Relaxed structures from a DFT study of C on Si's site at the I3 (T2) stacking fault on (0001) in Si (P63/mmc)

They can include metastable forms, forms that only their symmetry keeps from distorting, and reference structures, such as a clean host or a free molecule. Many lattices were held, and may come from another functional. Learned potentials proposed many of the starting structures, and made any amorphous part.

A periodic cell with the fault and a point defect at one site (1 C and 239 Si atoms), relaxed in r2SCAN:
240
Lattice="11.487 -6.632 0 0 13.264 0 0 0 31.6319" pbc="T T T"
Si 5.744 -3.317 0.023
Si 9.572 -3.315 0.023
Si 0.001 0 0.023
Si 3.83 0 0.023
Si 7.66 0.001 0.023
Si 1.915 3.316 0.023
Si 5.746 3.317 0.023
Si 9.574 3.315 0.023
Si 0 6.632 0.023
Si 3.831 6.632 0.023
Si 7.658 6.632 0.023
Si 1.916 9.946 0.023
Si 5.744 -3.317 2.396
Si 9.571 -3.315 2.396
Si 0 0 2.395
Si 3.83 0 2.395
Si 7.659 0.001 2.396
Si 1.915 3.316 2.394
Si 5.746 3.317 2.396
Si 9.573 3.315 2.396
Si 0 6.632 2.396
Si 3.831 6.632 2.395
Si 7.658 6.633 2.396
Si 1.915 9.946 2.396
Si 7.658 -4.421 3.201
Si 1.915 -1.106 3.195
Si 5.745 -1.105 3.196
Si 9.573 -1.104 3.201
Si 0 2.211 3.195
Si 3.831 2.211 3.195
Si 7.66 2.211 3.201
Si 1.916 5.528 3.196
Si 5.745 5.528 3.201
Si 9.573 5.526 3.196
Si 0 8.842 3.201
Si 3.831 8.842 3.201
Si 7.656 -4.421 5.575
Si 1.915 -1.106 5.567
Si 5.744 -1.105 5.568
Si 9.572 -1.103 5.575
Si 0 2.211 5.567
Si 3.83 2.211 5.567
Si 7.66 2.211 5.575
Si 1.915 5.527 5.567
Si 5.745 5.529 5.575
Si 9.573 5.527 5.568
Si 0 8.841 5.575
Si 3.831 8.841 5.575
Si 5.743 -3.312 6.379
Si 9.572 -3.316 6.371
Si 0 0 6.367
Si 3.83 0 6.367
Si 7.654 -0.001 6.379
Si 1.915 3.316 6.366
Si 5.744 3.316 6.371
Si 9.574 3.32 6.379
Si 0.003 6.629 6.379
Si 3.826 6.629 6.379
Si 7.662 6.631 6.379
Si 1.915 9.948 6.371
Si 9.571 -3.315 8.742
Si 0.003 0.002 8.736
Si 3.826 0.002 8.737
Si 1.915 3.313 8.736
Si 5.744 3.317 8.742
Si 1.914 9.947 8.742
Si 5.739 -3.306 8.754
Si 7.647 0 8.754
Si 9.577 3.325 8.754
Si 0.006 6.624 8.754
Si 3.823 6.624 8.754
Si 7.668 6.632 8.754
Si 7.655 -4.417 9.543
Si 1.914 -1.103 9.536
Si 9.568 -1.104 9.543
Si 0.002 2.21 9.536
Si 3.828 2.21 9.536
Si 7.661 2.215 9.543
Si 5.749 5.528 9.543
Si 0.002 8.838 9.543
Si 3.827 8.839 9.543
Si 5.725 -1.094 9.574
Si 1.915 5.506 9.573
Si 9.591 5.538 9.573
Si 7.655 -4.414 11.914
Si 1.914 -1.098 11.905
Si 9.565 -1.106 11.914
Si 0.006 2.208 11.904
Si 3.823 2.208 11.905
Si 7.661 2.218 11.914
Si 5.751 5.525 11.914
Si 0.005 8.838 11.914
Si 3.824 8.837 11.914
Si 5.705 -1.083 11.963
Si 1.914 5.483 11.962
Si 9.611 5.549 11.962
Si 5.734 -3.31 12.708
Si 9.576 -3.318 12.701
Si 7.648 0.005 12.708
Si 5.74 3.314 12.702
Si 9.582 3.322 12.708
Si 0 6.622 12.708
Si 3.828 6.621 12.708
Si 7.667 6.637 12.708
Si 1.915 9.953 12.701
Si 0.055 0.032 12.776
Si 3.774 0.032 12.777
Si 1.914 3.253 12.776
Si 9.563 -3.31 15.049
Si 5.753 3.321 15.049
Si 1.915 9.938 15.049
Si 5.701 -3.276 15.054
Si 7.603 0.018 15.054
Si 9.616 3.357 15.054
Si 0.013 6.575 15.054
Si 3.816 6.575 15.054
Si 7.714 6.649 15.054
Si 0.276 0.161 15.157
Si 3.554 0.159 15.157
Si 1.914 2.998 15.156
Si 9.671 -5.513 15.839
Si 7.644 -2.202 15.839
Si 3.769 -2.132 15.839
C 1.914 1.106 15.825
Si 5.645 1.118 15.839
Si 9.573 1.106 15.836
Si 0.037 4.33 15.839
Si 3.79 4.329 15.838
Si 7.672 4.43 15.838
Si 1.915 7.721 15.838
Si 5.743 7.737 15.836
Si 0.061 11.133 15.839
Si 1.915 1.105 17.86
Si 9.575 -5.522 18.202
Si 7.658 -2.21 18.208
Si 11.485 -2.215 18.202
Si 5.742 1.11 18.203
Si 9.573 1.106 18.203
Si 3.832 4.417 18.202
Si 7.659 4.422 18.208
Si 1.915 7.737 18.208
Si 5.743 7.737 18.203
Si 0.006 11.053 18.202
Si 3.824 11.053 18.203
Si 0.045 0.026 18.906
Si 3.785 0.026 18.906
Si 1.915 3.265 18.905
Si 5.742 -3.316 18.993
Si 9.573 -3.316 19.001
Si 7.658 0.002 18.994
Si 5.744 3.317 19.001
Si 9.575 3.316 18.994
Si -0.001 6.63 18.993
Si 3.83 6.63 18.994
Si 7.66 6.635 18.994
Si 1.915 9.948 19.001
Si 9.572 -3.316 21.348
Si 0.032 0.018 21.284
Si 3.799 0.018 21.285
Si 7.655 0.003 21.343
Si 1.915 3.28 21.284
Si 5.745 3.317 21.348
Si 9.578 3.317 21.342
Si -0.001 6.627 21.342
Si 3.83 6.627 21.342
Si 7.662 6.635 21.342
Si 1.915 9.947 21.348
Si 5.739 9.949 21.342
Si 7.656 -4.418 22.14
Si 1.915 -1.1 22.126
Si 5.721 -1.092 22.104
Si 9.569 -1.105 22.14
Si 0.005 2.208 22.126
Si 3.826 2.208 22.126
Si 7.661 2.214 22.14
Si 1.915 5.499 22.103
Si 5.748 5.527 22.14
Si 9.597 5.541 22.103
Si 0.003 8.839 22.14
Si 3.828 8.839 22.14
Si 7.657 -4.42 24.51
Si 1.915 -1.102 24.501
Si 5.733 -1.1 24.487
Si 9.571 -1.105 24.51
Si 0.004 2.208 24.501
Si 3.827 2.209 24.501
Si 7.661 2.212 24.51
Si 1.915 5.514 24.487
Si 5.747 5.527 24.51
Si 9.584 5.533 24.486
Si 0.002 8.84 24.51
Si 3.829 8.84 24.51
Si 5.742 -3.31 25.302
Si 9.576 -3.318 25.305
Si 0.003 0.001 25.307
Si 3.827 0.001 25.307
Si 7.652 -0.001 25.302
Si 1.915 3.313 25.307
Si 5.742 3.315 25.306
Si 9.576 3.322 25.302
Si 0.005 6.627 25.302
Si 3.825 6.626 25.302
Si 7.666 6.631 25.302
Si 1.915 9.951 25.306
Si 5.744 -3.314 27.675
Si 9.575 -3.317 27.677
Si 0.001 0 27.679
Si 3.83 0 27.679
Si 7.656 -0.001 27.675
Si 1.915 3.315 27.679
Si 5.743 3.315 27.677
Si 9.574 3.318 27.675
Si 0.003 6.63 27.675
Si 3.828 6.63 27.675
Si 7.662 6.631 27.675
Si 1.915 9.949 27.677
Si 7.659 -4.421 28.477
Si 1.916 -1.105 28.482
Si 5.744 -1.105 28.482
Si 9.573 -1.105 28.477
Si 0.001 2.21 28.481
Si 3.83 2.21 28.481
Si 7.66 2.211 28.477
Si 1.916 5.526 28.482
Si 5.745 5.527 28.477
Si 9.574 5.527 28.482
Si 0.001 8.842 28.477
Si 3.83 8.842 28.477
Si 7.659 -4.421 30.851
Si 1.916 -1.106 30.854
Si 5.745 -1.105 30.854
Si 9.574 -1.105 30.85
Si 0.001 2.211 30.853
Si 3.831 2.211 30.853
Si 7.659 2.211 30.85
Si 1.916 5.527 30.853
Si 5.745 5.527 30.85
Si 9.574 5.527 30.854
Si 0.001 8.842 30.85
Si 3.831 8.842 30.85

A periodic cell with the fault and a point defect at one site (1 C and 239 Si atoms), relaxed in r2SCAN:
240
Lattice="11.487 -6.632 0 0 13.264 0 0 0 31.6319" pbc="T T T"
Si 5.744 -3.316 0.03
Si 9.572 -3.315 0.025
Si 0 0 0.025
Si 3.83 0.001 0.025
Si 7.658 0 0.028
Si 1.915 3.317 0.025
Si 5.744 3.316 0.03
Si 9.573 3.315 0.025
Si 0 6.632 0.03
Si 3.829 6.632 0.028
Si 7.657 6.633 0.025
Si 1.915 9.947 0.025
Si 5.744 -3.316 2.403
Si 9.572 -3.316 2.398
Si 0 0 2.397
Si 3.829 0.001 2.398
Si 7.658 0 2.401
Si 1.915 3.316 2.398
Si 5.743 3.316 2.403
Si 9.573 3.316 2.398
Si 0 6.633 2.403
Si 3.829 6.632 2.401
Si 7.658 6.633 2.398
Si 1.914 9.948 2.398
Si 7.66 -4.422 3.206
Si 1.915 -1.105 3.198
Si 5.742 -1.104 3.203
Si 9.573 -1.107 3.203
Si 0 2.211 3.198
Si 3.827 2.21 3.206
Si 7.66 2.212 3.203
Si 1.915 5.525 3.203
Si 5.746 5.528 3.203
Si 9.573 5.527 3.198
Si 0 8.845 3.206
Si 3.827 8.844 3.203
Si 7.663 -4.424 5.581
Si 1.914 -1.104 5.57
Si 5.74 -1.104 5.576
Si 9.574 -1.109 5.576
Si 0 2.21 5.57
Si 3.824 2.208 5.581
Si 7.662 2.214 5.576
Si 1.914 5.523 5.576
Si 5.748 5.528 5.576
Si 9.574 5.528 5.57
Si 0 8.849 5.581
Si 3.826 8.846 5.576
Si 5.745 -3.317 6.372
Si 9.579 -3.32 6.386
Si 0 0 6.369
Si 3.822 -0.004 6.386
Si 7.658 0 6.37
Si 1.908 3.312 6.386
Si 5.742 3.315 6.372
Si 9.573 3.324 6.386
Si 0 6.634 6.372
Si 3.829 6.632 6.37
Si 7.665 6.628 6.386
Si 1.914 9.956 6.386
Si 5.743 -3.316 8.74
Si 0 0 8.738
Si 7.658 0 8.739
Si 5.744 3.316 8.74
Si 0 6.632 8.74
Si 3.829 6.632 8.739
Si 9.585 -3.327 8.763
Si 3.813 -0.005 8.763
Si 1.902 3.305 8.763
Si 9.576 3.333 8.763
Si 7.675 6.627 8.763
Si 1.911 9.965 8.763
Si 7.657 -4.421 9.542
Si 5.741 -1.104 9.539
Si 9.573 -1.108 9.539
Si 3.83 2.211 9.542
Si 7.661 2.213 9.539
Si 1.914 5.524 9.539
Si 5.746 5.528 9.539
Si 0 8.842 9.542
Si 3.827 8.845 9.539
Si 1.886 -1.088 9.595
Si 0 2.178 9.595
Si 9.602 5.544 9.596
Si 7.667 -4.426 11.909
Si 5.745 -1.109 11.908
Si 9.575 -1.102 11.908
Si 3.821 2.206 11.909
Si 7.655 2.211 11.908
Si 1.912 5.53 11.908
Si 5.742 5.523 11.908
Si 3.833 8.843 11.908
Si 0 8.853 11.909
Si 1.868 -1.078 11.992
Si 0 2.156 11.992
Si 9.62 5.554 11.992
Si 5.752 -3.321 12.695
Si 9.58 -3.314 12.7
Si 3.827 -0.007 12.7
Si 7.658 0 12.701
Si 1.907 3.318 12.7
Si 5.736 3.311 12.695
Si 9.567 3.321 12.7
Si 0 6.641 12.695
Si 3.829 6.632 12.701
Si 7.66 6.625 12.7
Si 1.92 9.954 12.7
Si 0 0 13.034
Si 9.629 -3.396 15.041
Si 5.757 -3.323 15.04
C 0 0 15.045
Si 3.732 -0.009 15.041
Si 1.859 3.236 15.041
Si 5.731 3.308 15.04
Si 9.614 3.405 15.041
Si 0 6.647 15.04
Si 7.756 6.624 15.041
Si 1.874 10.037 15.041
Si 7.658 0 15.051
Si 3.83 6.632 15.051
Si 9.849 -5.686 15.721
Si 1.638 0.945 15.721
Si 0 11.372 15.721
Si 7.698 -2.253 15.832
Si 3.838 -2.216 15.824
Si 5.687 1.092 15.832
Si 9.59 1.162 15.832
Si 0 4.431 15.824
Si 3.789 4.379 15.832
Si 7.65 4.416 15.824
Si 5.801 7.724 15.832
Si 1.898 7.793 15.832
Si 9.626 -5.558 18.124
Si 1.861 1.074 18.124
Si 0 11.115 18.125
Si 3.835 -2.214 18.192
Si 7.668 -2.219 18.199
Si 5.732 1.101 18.199
Si 9.576 1.118 18.199
Si 0 4.428 18.192
Si 3.82 4.413 18.199
Si 7.652 4.418 18.192
Si 1.912 7.75 18.199
Si 5.756 7.734 18.199
Si 5.749 -3.319 18.991
Si 9.585 -3.343 18.96
Si 0.001 0 19.041
Si 3.801 0.003 18.96
Si 7.659 0 18.983
Si 1.904 3.289 18.96
Si 5.739 3.313 18.991
Si 9.59 3.339 18.96
Si 0.001 6.637 18.991
Si 3.83 6.632 18.983
Si 7.688 6.635 18.96
Si 1.898 9.971 18.96
Si 5.743 -3.316 21.34
Si 9.575 -3.331 21.322
Si 3.815 0.005 21.322
Si 7.658 0 21.335
Si 1.912 3.301 21.322
Si 5.744 3.316 21.34
Si 9.584 3.325 21.322
Si 0 6.631 21.34
Si 3.829 6.632 21.335
Si 7.672 6.637 21.322
Si 1.903 9.957 21.322
Si 0 0 21.379
Si 7.66 -4.422 22.133
Si 1.918 -1.107 22.147
Si 5.736 -1.1 22.123
Si 9.572 -1.116 22.123
Si 0 2.214 22.147
Si 3.828 2.21 22.133
Si 7.667 2.215 22.123
Si 1.916 5.517 22.123
Si 5.752 5.532 22.123
Si 9.57 5.525 22.147
Si 0 8.844 22.133
Si 3.82 8.847 22.123
Si 7.66 -4.422 24.507
Si 1.917 -1.107 24.517
Si 5.741 -1.103 24.5
Si 9.572 -1.11 24.5
Si 0 2.213 24.517
Si 3.828 2.21 24.507
Si 7.662 2.212 24.5
Si 1.916 5.523 24.5
Si 5.747 5.529 24.5
Si 9.571 5.525 24.517
Si 0 8.844 24.507
Si 3.826 8.844 24.5
Si 5.742 -3.315 25.302
Si 9.571 -3.315 25.313
Si 0 0 25.312
Si 3.831 0.001 25.313
Si 7.658 0 25.301
Si 1.916 3.317 25.313
Si 5.745 3.317 25.302
Si 9.573 3.314 25.313
Si 0 6.63 25.302
Si 3.829 6.632 25.301
Si 7.657 6.633 25.313
Si 1.914 9.946 25.313
Si 5.743 -3.315 27.676
Si 9.572 -3.315 27.684
Si 0 0 27.684
Si 3.83 0 27.684
Si 7.658 0 27.676
Si 1.916 3.317 27.684
Si 5.745 3.317 27.676
Si 9.572 3.315 27.684
Si 0 6.631 27.676
Si 3.829 6.632 27.676
Si 7.657 6.632 27.684
Si 1.915 9.947 27.684
Si 7.656 -4.42 28.483
Si 1.915 -1.106 28.484
Si 5.745 -1.106 28.482
Si 9.573 -1.104 28.482
Si 0 2.211 28.484
Si 3.831 2.212 28.483
Si 7.657 2.21 28.482
Si 1.915 5.528 28.482
Si 5.742 5.526 28.482
Si 9.572 5.526 28.484
Si 0 8.84 28.483
Si 3.831 8.842 28.482
Si 7.657 -4.42 30.856
Si 1.915 -1.105 30.856
Si 5.745 -1.106 30.856
Si 9.573 -1.104 30.856
Si 0 2.211 30.856
Si 3.831 2.212 30.856
Si 7.657 2.21 30.856
Si 1.915 5.528 30.856
Si 5.743 5.526 30.856
Si 9.572 5.527 30.856
Si 0 8.841 30.856
Si 3.831 8.842 30.856

A periodic cell with the fault and a point defect at one site (1 C and 239 Si atoms), relaxed in r2SCAN:
240
Lattice="11.487 -6.632 0 0 13.264 0 0 0 31.6319" pbc="T T T"
Si 5.743 -3.316 0.036
Si 9.571 -3.316 0.028
Si 0 0 0.028
Si 3.83 0.001 0.027
Si 7.658 0 0.035
Si 1.916 3.316 0.028
Si 5.744 3.316 0.036
Si 9.573 3.314 0.028
Si 0 6.632 0.036
Si 3.829 6.632 0.034
Si 7.657 6.633 0.028
Si 1.914 9.946 0.028
Si 5.744 -3.316 2.41
Si 9.57 -3.315 2.4
Si 0 0 2.399
Si 3.831 0.002 2.399
Si 7.658 0 2.409
Si 1.917 3.316 2.399
Si 5.743 3.316 2.41
Si 9.573 3.314 2.399
Si 0 6.632 2.41
Si 3.829 6.632 2.408
Si 7.656 6.634 2.4
Si 1.914 9.946 2.399
Si 7.661 -4.423 3.211
Si 1.917 -1.107 3.194
Si 5.741 -1.103 3.21
Si 9.572 -1.108 3.21
Si 0 2.214 3.195
Si 3.827 2.209 3.211
Si 7.661 2.212 3.21
Si 1.915 5.524 3.21
Si 5.746 5.529 3.21
Si 9.57 5.525 3.195
Si 0 8.846 3.211
Si 3.826 8.844 3.21
Si 7.665 -4.425 5.586
Si 1.918 -1.107 5.563
Si 5.738 -1.102 5.584
Si 9.573 -1.112 5.584
Si 0.001 2.214 5.563
Si 3.823 2.207 5.586
Si 7.664 2.214 5.584
Si 1.915 5.52 5.584
Si 5.75 5.53 5.584
Si 9.57 5.525 5.563
Si 0.001 8.85 5.586
Si 3.824 8.846 5.584
Si 0 0 6.338
Si 5.745 -3.317 6.374
Si 9.582 -3.325 6.394
Si 3.817 -0.004 6.394
Si 7.658 0 6.379
Si 1.906 3.308 6.394
Si 5.742 3.315 6.374
Si 9.575 3.328 6.394
Si 0 6.634 6.374
Si 3.829 6.632 6.379
Si 7.67 6.628 6.394
Si 1.912 9.96 6.394
Si 5.74 -3.314 8.741
Si 0 0 8.692
Si 7.658 0 8.75
Si 5.747 3.318 8.741
Si 0 6.628 8.741
Si 3.829 6.632 8.75
Si 9.59 -3.339 8.774
Si 3.8 -0.004 8.773
Si 1.897 3.293 8.774
Si 9.583 3.342 8.773
Si 7.687 6.628 8.774
Si 1.904 9.974 8.774
Si 7.653 -4.418 9.546
Si 5.732 -1.102 9.539
Si 9.576 -1.117 9.539
Si 3.834 2.214 9.546
Si 7.667 2.219 9.539
Si 1.912 5.515 9.539
Si 5.756 5.53 9.539
Si 0 8.837 9.546
Si 3.821 8.851 9.539
Si 1.862 -1.075 9.612
Si 0 2.149 9.612
Si 9.626 5.557 9.612
Si 7.649 -4.417 11.913
Si 9.589 -1.161 11.904
Si 5.687 -1.092 11.904
Si 3.838 2.215 11.913
Si 7.698 2.252 11.904
Si 1.898 5.47 11.904
Si 5.8 5.54 11.904
Si 0 8.832 11.913
Si 3.789 8.884 11.904
Si 1.638 -0.947 12.014
Si 0 1.891 12.014
Si 9.848 5.686 12.014
Si 9.614 -3.405 12.696
Si 5.73 -3.309 12.696
C 0 -0.001 12.689
Si 3.731 0.008 12.695
Si 7.658 -0.001 12.686
Si 1.873 3.227 12.696
Si 5.757 3.323 12.696
Si 9.628 3.396 12.695
Si 0 6.616 12.697
Si 3.829 6.631 12.686
Si 7.755 6.64 12.696
Si 1.858 10.027 12.696
Si 0 0 14.701
Si 5.736 -3.312 15.042
Si 9.567 -3.322 15.037
Si 3.827 0.007 15.036
Si 7.658 -0.001 15.036
Si 1.92 3.311 15.036
Si 5.751 3.32 15.042
Si 9.58 3.314 15.036
Si 0 6.623 15.042
Si 3.829 6.632 15.036
Si 7.66 6.639 15.037
Si 1.907 9.946 15.036
Si 9.62 -5.555 15.744
Si 1.867 1.078 15.743
Si -0.001 11.109 15.743
Si 3.82 -2.206 15.827
Si 7.655 -2.212 15.828
Si 5.745 1.108 15.828
Si 9.575 1.102 15.828
Si 0 4.412 15.827
Si 3.832 4.42 15.828
Si 7.666 4.426 15.827
Si 1.912 7.735 15.828
Si 5.742 7.741 15.828
Si 9.6 -5.544 18.142
Si 1.885 1.088 18.141
Si -0.001 11.086 18.141
Si 3.829 -2.212 18.196
Si 7.66 -2.213 18.199
Si 5.74 1.104 18.198
Si 9.573 1.108 18.199
Si 0 4.422 18.197
Si 3.826 4.419 18.199
Si 7.657 4.42 18.197
Si 1.914 7.74 18.198
Si 5.746 7.736 18.199
Si 5.744 -3.317 18.993
Si 9.576 -3.333 18.97
Si 0 0 18.995
Si 3.812 0.005 18.97
Si 7.658 0 18.993
Si 1.91 3.298 18.97
Si 5.742 3.315 18.993
Si 9.585 3.327 18.97
Si 0 6.633 18.993
Si 3.829 6.632 18.993
Si 7.674 6.637 18.971
Si 1.901 9.96 18.97
Si 5.742 -3.316 21.344
Si 9.572 -3.326 21.33
Si -0.001 -0.001 21.347
Si 3.82 0.004 21.329
Si 7.657 0 21.344
Si 1.914 3.306 21.33
Si 5.744 3.316 21.344
Si 9.58 3.32 21.33
Si -0.001 6.63 21.344
Si 3.828 6.631 21.344
Si 7.666 6.636 21.33
Si 1.906 9.952 21.329
Si 7.658 -4.422 22.138
Si 1.914 -1.106 22.138
Si 5.737 -1.102 22.132
Si 9.572 -1.113 22.132
Si 0 2.21 22.138
Si 3.828 2.21 22.138
Si 7.664 2.214 22.132
Si 1.914 5.519 22.132
Si 5.749 5.53 22.132
Si 9.572 5.526 22.139
Si 0 8.843 22.138
Si 3.822 8.846 22.132
Si 7.658 -4.422 24.512
Si 1.915 -1.106 24.512
Si 5.741 -1.103 24.507
Si 9.572 -1.109 24.507
Si 0 2.211 24.512
Si 3.828 2.21 24.511
Si 7.661 2.212 24.507
Si 1.915 5.523 24.507
Si 5.746 5.529 24.507
Si 9.572 5.526 24.512
Si 0 8.843 24.511
Si 3.826 8.844 24.507
Si 5.742 -3.315 25.309
Si 9.572 -3.317 25.315
Si 0 0 25.312
Si 3.828 0 25.314
Si 7.658 0 25.308
Si 1.914 3.315 25.314
Si 5.744 3.317 25.309
Si 9.573 3.316 25.315
Si 0 6.63 25.309
Si 3.829 6.632 25.308
Si 7.658 6.632 25.315
Si 1.914 9.948 25.314
Si 5.742 -3.316 27.682
Si 9.572 -3.316 27.686
Si 0 0 27.684
Si 3.829 0 27.686
Si 7.658 0 27.682
Si 1.914 3.316 27.686
Si 5.744 3.316 27.682
Si 9.572 3.315 27.686
Si 0 6.631 27.682
Si 3.829 6.632 27.682
Si 7.657 6.632 27.686
Si 1.914 9.947 27.686
Si 7.656 -4.42 28.487
Si 1.915 -1.105 28.487
Si 5.744 -1.106 28.487
Si 9.572 -1.104 28.487
Si 0 2.211 28.487
Si 3.83 2.212 28.486
Si 7.657 2.21 28.487
Si 1.914 5.528 28.487
Si 5.742 5.526 28.487
Si 9.572 5.527 28.487
Si 0 8.841 28.486
Si 3.83 8.842 28.487
Si 7.656 -4.42 30.859
Si 1.915 -1.105 30.859
Si 5.745 -1.106 30.861
Si 9.573 -1.104 30.861
Si 0 2.211 30.859
Si 3.831 2.212 30.859
Si 7.657 2.21 30.861
Si 1.914 5.528 30.861
Si 5.742 5.526 30.861
Si 9.572 5.526 30.859
Si 0 8.84 30.859
Si 3.831 8.842 30.861

A periodic cell with the fault and a point defect at one site (1 C and 239 Si atoms), relaxed in r2SCAN:
240
Lattice="11.487 -6.632 0 0 13.264 0 0 0 31.6319" pbc="T T T"
Si 5.744 -3.314 0.035
Si 9.575 -3.318 0.034
Si 0.002 0 0.038
Si 3.829 -0.001 0.03
Si 7.657 0 0.037
Si 1.915 3.315 0.03
Si 5.744 3.315 0.031
Si 9.571 3.314 0.035
Si 0.002 6.63 0.035
Si 3.829 6.629 0.038
Si 7.656 6.631 0.035
Si 1.915 9.949 0.035
Si 5.743 -3.312 2.407
Si 9.576 -3.318 2.407
Si 0.004 0.002 2.412
Si 3.829 0.001 2.402
Si 7.653 0.002 2.412
Si 1.916 3.314 2.401
Si 5.742 3.315 2.403
Si 9.569 3.313 2.407
Si 0.003 6.629 2.407
Si 3.829 6.626 2.412
Si 7.654 6.629 2.407
Si 1.915 9.952 2.407
Si 7.659 -4.422 3.203
Si 1.922 -1.101 3.217
Si 5.737 -1.101 3.217
Si 9.572 -1.105 3.201
Si 0.008 2.214 3.216
Si 3.829 2.21 3.204
Si 7.651 2.214 3.217
Si 1.915 5.518 3.217
Si 5.743 5.518 3.218
Si 9.573 5.526 3.202
Si 0 8.842 3.202
Si 3.83 8.841 3.202
Si 7.658 -4.422 5.572
Si 1.927 -1.093 5.594
Si 5.731 -1.094 5.594
Si 9.576 -1.107 5.57
Si 0.017 2.215 5.593
Si 3.829 2.21 5.574
Si 7.642 2.215 5.594
Si 1.919 5.51 5.594
Si 5.739 5.509 5.595
Si 9.57 5.525 5.57
Si 0.001 8.843 5.572
Si 3.829 8.846 5.57
Si 5.743 -3.312 6.371
Si 9.576 -3.318 6.371
Si 3.829 0.031 6.43
Si 7.662 -0.003 6.369
Si 1.941 3.3 6.429
Si 5.716 3.299 6.43
Si 9.569 3.313 6.371
Si 0.003 6.63 6.371
Si 3.829 6.636 6.369
Si 7.654 6.629 6.371
Si 11.483 6.63 6.369
Si 1.915 9.953 6.371
Si 5.742 -3.315 8.738
Si 9.574 -3.316 8.738
Si 0 -0.001 8.733
Si 7.658 -0.001 8.733
Si 9.571 3.315 8.738
Si 0 6.63 8.738
Si 3.829 6.632 8.733
Si 7.657 6.629 8.738
Si 1.916 9.95 8.738
Si 3.829 0.05 8.826
Si 1.957 3.291 8.825
Si 5.7 3.29 8.826
Si 7.658 -4.422 9.53
Si 1.912 -1.102 9.536
Si 5.747 -1.102 9.535
Si 9.573 -1.106 9.532
Si 0.001 2.206 9.535
Si 7.657 2.206 9.535
Si 1.919 5.528 9.535
Si 5.739 5.527 9.536
Si 9.573 5.526 9.532
Si 0.001 8.843 9.53
Si 3.829 8.842 9.532
Si 3.829 2.211 9.872
Si 9.587 -1.115 11.898
Si 1.953 -1.013 11.897
Si 5.706 -1.014 11.897
Si 0.098 2.197 11.897
C 3.829 2.211 11.909
Si 7.56 2.197 11.897
Si 1.975 5.447 11.896
Si 5.682 5.447 11.897
Si 9.558 5.518 11.899
Si 0.001 8.842 11.897
Si 7.657 8.841 11.897
Si 3.829 8.858 11.899
Si 3.83 0.318 12.578
Si 2.189 3.156 12.577
Si 5.468 3.155 12.578
Si 5.731 -3.26 12.682
Si 9.627 -3.335 12.681
Si 7.668 -0.006 12.687
Si 9.517 3.298 12.682
Si 0.043 6.592 12.682
Si 3.828 6.641 12.687
Si 7.614 6.591 12.682
Si 11.478 6.626 12.688
Si 1.927 10.005 12.682
Si 5.744 -3.306 15.028
Si 9.583 -3.322 15.027
Si 0.005 0.002 15.035
Si 7.655 0.001 15.035
Si 3.83 0.064 14.959
Si 1.971 3.283 14.958
Si 5.689 3.283 14.959
Si 9.565 3.31 15.027
Si 0.01 6.626 15.027
Si 3.829 6.626 15.035
Si 7.649 6.626 15.027
Si 1.916 9.958 15.028
Si 3.83 -2.167 15.771
Si 7.666 -2.21 15.822
Si 1.921 1.108 15.831
Si 5.739 1.108 15.831
Si 9.576 1.097 15.822
Si 0.039 4.398 15.77
Si 3.83 4.413 15.83
Si 7.621 4.398 15.77
Si 11.481 4.423 15.822
Si 1.92 7.743 15.822
Si 5.738 7.742 15.822
Si 9.57 7.73 15.822
Si 3.83 -2.189 18.161
Si 7.664 -2.212 18.194
Si 1.917 1.106 18.201
Si 5.743 1.106 18.201
Si 9.576 1.101 18.194
Si 0.02 4.41 18.16
Si 3.83 4.419 18.201
Si 7.64 4.41 18.161
Si 11.483 4.42 18.194
Si 1.918 7.742 18.194
Si 5.742 7.742 18.194
Si 9.57 7.733 18.194
Si 5.739 -3.307 18.977
Si 9.585 -3.316 18.977
Si 3.83 0.003 18.996
Si 7.661 -0.001 18.991
Si 1.918 3.314 18.995
Si 5.742 3.314 18.996
Si 9.562 3.316 18.977
Si 0.006 6.622 18.977
Si 3.83 6.633 18.991
Si 7.654 6.621 18.977
Si 1.922 9.957 18.978
Si 0 13.263 18.99
Si 5.74 -3.313 21.334
Si 9.578 -3.315 21.334
Si 0 -0.001 21.344
Si 3.829 -0.001 21.348
Si 7.659 -0.001 21.344
Si 1.914 3.316 21.348
Si 5.745 3.316 21.348
Si 9.568 3.317 21.335
Si 0.002 6.626 21.334
Si 3.83 6.632 21.344
Si 7.657 6.626 21.335
Si 1.919 9.951 21.335
Si 7.659 -4.422 22.125
Si 1.914 -1.106 22.142
Si 5.745 -1.106 22.142
Si 9.575 -1.107 22.138
Si 0 2.21 22.142
Si 3.83 2.21 22.143
Si 7.659 2.21 22.142
Si 1.915 5.527 22.142
Si 5.744 5.527 22.142
Si 9.572 5.525 22.139
Si 0.001 8.842 22.126
Si 3.83 8.844 22.139
Si 7.659 -4.422 24.505
Si 1.914 -1.106 24.515
Si 5.745 -1.106 24.515
Si 9.574 -1.106 24.512
Si 0 2.21 24.515
Si 3.83 2.21 24.516
Si 7.659 2.21 24.515
Si 1.915 5.527 24.515
Si 5.744 5.527 24.516
Si 9.572 5.526 24.513
Si 0.001 8.843 24.505
Si 3.83 8.844 24.513
Si 5.745 -3.318 25.314
Si 9.571 -3.317 25.314
Si 3.829 -0.001 25.316
Si 7.659 -0.001 25.316
Si 1.914 3.316 25.316
Si 5.744 3.316 25.317
Si 9.574 3.315 25.315
Si 0 6.633 25.314
Si 3.829 6.633 25.316
Si 7.658 6.633 25.315
Si 1.914 9.946 25.315
Si -0.001 13.263 25.315
Si 5.744 -3.318 27.688
Si 9.572 -3.316 27.687
Si 3.829 -0.001 27.688
Si 7.659 -0.001 27.688
Si 1.914 3.316 27.687
Si 5.744 3.316 27.688
Si 9.574 3.316 27.688
Si -0.001 6.633 27.687
Si 3.829 6.632 27.688
Si 7.659 6.632 27.688
Si 1.914 9.947 27.688
Si -0.001 13.263 27.688
Si 7.658 -4.421 28.492
Si 1.914 -1.106 28.489
Si 5.744 -1.106 28.489
Si 9.573 -1.106 28.492
Si 0 2.21 28.489
Si 3.829 2.211 28.489
Si 7.659 2.21 28.489
Si 1.915 5.527 28.489
Si 5.744 5.527 28.49
Si 9.573 5.526 28.492
Si 0 8.842 28.492
Si 3.829 8.842 28.492
Si 7.658 -4.422 30.865
Si 1.914 -1.105 30.862
Si 5.745 -1.105 30.862
Si 9.573 -1.106 30.866
Si 0.001 2.209 30.861
Si 3.83 2.21 30.861
Si 7.658 2.21 30.862
Si 1.916 5.526 30.861
Si 5.743 5.526 30.862
Si 9.573 5.527 30.867
Si 0.001 8.842 30.866
Si 3.83 8.842 30.867
